Relaxed structures: Fm-3m Al(110) on P63/mmc CaIn2P2(0001)

5 cells of Al(110) on 4 of CaIn2P2(0001), with [001] along [11-20]; the film is strained by +1.5% and −0.6% in the plane and −0.2% along its normal. The learned potential PET-MAD placed the film on the substrate, for up to three pairs of terminations. DFT then relaxed up to 6 Å on each side of the interface, with the rest of the substrate held and the rest of the film rigid, and the same atoms of each slab alone.

The interface (Al45Ca12In24P24), relaxed in r2SCAN+rVV10:
105
Lattice="4.0356 0 0 0 13.9797 0 0 0 50.4" pbc="T T F"
In 2.017 1.164 6.686
In 0 4.659 6.686
In 2.017 8.154 6.686
In 0 11.649 6.686
P 0.001 2.332 7.943
P 2.019 5.827 7.943
P 0.001 9.322 7.943
P 2.019 12.817 7.943
Ca 0.002 0.003 9.67
Ca 2.019 3.498 9.67
Ca 0.002 6.993 9.67
Ca 2.019 10.488 9.67
P 2.018 1.165 11.488
P 0 4.66 11.488
P 2.018 8.155 11.488
P 0 11.65 11.488
In 0 2.33 12.665
In 2.018 5.825 12.665
In 0 9.32 12.665
In 2.018 12.815 12.665
In 0 2.33 15.444
In 2.018 5.825 15.444
In 0 9.32 15.444
In 2.018 12.815 15.444
P 2.018 1.165 16.621
P 0 4.66 16.621
P 2.018 8.155 16.621
P 0 11.65 16.621
Ca 0 0 18.41
Ca 2.018 3.495 18.41
Ca 0 6.99 18.41
Ca 2.018 10.485 18.41
P 0 2.33 20.199
P 2.018 5.825 20.199
P 0 9.32 20.199
P 2.018 12.815 20.199
In 2.018 1.165 21.376
In 0 4.66 21.376
In 2.018 8.155 21.376
In 0 11.65 21.376
In 2.018 1.165 24.155
In 0 4.66 24.155
In 2.018 8.155 24.155
In 0 11.65 24.155
P 0 2.33 25.332
P 2.018 5.825 25.332
P 0 9.32 25.332
P 2.018 12.815 25.332
Ca 4.013 0.012 27.135
Ca 2.039 3.493 27.143
Ca 4.017 6.989 27.094
Ca 2.033 10.494 27.08
P 1.966 8.173 28.812
P 0.044 11.655 28.833
P 0.063 4.672 28.93
P 1.946 1.162 29
In 4.002 9.324 30.009
In 2.061 5.894 30.096
In 2.041 12.747 30.104
In 3.972 2.355 30.175
Al 3.083 6.451 32.591
Al 3.177 9.294 32.588
Al 3.068 12.127 32.587
Al 3.184 0.91 32.672
Al 3.175 3.663 32.659
Al 1.093 5.073 33.943
Al 1.136 7.882 33.914
Al 1.122 10.703 33.915
Al 1.188 2.288 33.984
Al 1.101 13.491 33.963
Al 3.155 6.482 35.419
Al 3.135 9.286 35.407
Al 3.154 12.086 35.426
Al 3.156 0.888 35.47
Al 3.154 3.696 35.463
Al 1.141 2.296 36.835
Al 1.14 5.107 36.83
Al 1.138 7.89 36.807
Al 1.138 10.674 36.811
Al 1.142 13.457 36.838
Al 3.162 0.894 38.273
Al 3.162 3.69 38.273
Al 3.162 6.486 38.273
Al 3.162 9.282 38.273
Al 3.162 12.078 38.273
Al 1.142 2.289 39.709
Al 1.142 5.085 39.709
Al 1.142 7.881 39.709
Al 1.142 10.677 39.709
Al 1.142 13.473 39.709
Al 3.161 0.889 41.072
Al 3.161 3.685 41.072
Al 3.161 6.481 41.072
Al 3.161 9.277 41.072
Al 3.161 12.073 41.072
Al 1.143 2.28 42.541
Al 1.143 5.076 42.541
Al 1.143 7.872 42.541
Al 1.143 10.668 42.541
Al 1.143 13.464 42.541
Al 3.161 0.88 43.843
Al 3.161 3.676 43.843
Al 3.161 6.472 43.843
Al 3.161 9.268 43.843
Al 3.161 12.064 43.843

The strained slab of Fm-3m Al(110) alone (Al45), relaxed in r2SCAN+rVV10:
45
Lattice="4.0356 0 0 0 13.9797 0 0 0 25.6" pbc="T T F"
Al 3.15 0.901 7.139
Al 3.15 3.697 7.139
Al 3.15 6.493 7.139
Al 3.15 9.289 7.139
Al 3.15 12.085 7.139
Al 1.132 2.3 8.45
Al 1.132 5.096 8.45
Al 1.132 7.892 8.45
Al 1.132 10.688 8.45
Al 1.132 13.483 8.45
Al 3.15 0.903 9.935
Al 3.15 3.699 9.935
Al 3.15 6.495 9.935
Al 3.15 9.29 9.935
Al 3.15 12.086 9.935
Al 1.132 2.301 11.338
Al 1.132 5.097 11.338
Al 1.132 7.893 11.338
Al 1.132 10.689 11.338
Al 1.132 13.485 11.338
Al 3.15 0.905 12.795
Al 3.15 3.701 12.795
Al 3.15 6.497 12.795
Al 3.15 9.293 12.795
Al 3.15 12.089 12.795
Al 1.131 2.3 14.231
Al 1.131 5.096 14.231
Al 1.131 7.892 14.231
Al 1.131 10.688 14.231
Al 1.131 13.484 14.231
Al 3.15 0.901 15.593
Al 3.15 3.697 15.593
Al 3.15 6.492 15.593
Al 3.15 9.289 15.593
Al 3.15 12.084 15.593
Al 1.132 2.291 17.062
Al 1.132 5.087 17.062
Al 1.132 7.883 17.062
Al 1.132 10.679 17.062
Al 1.132 13.475 17.062
Al 3.15 0.891 18.365
Al 3.15 3.687 18.365
Al 3.15 6.483 18.365
Al 3.15 9.279 18.365
Al 3.15 12.075 18.365
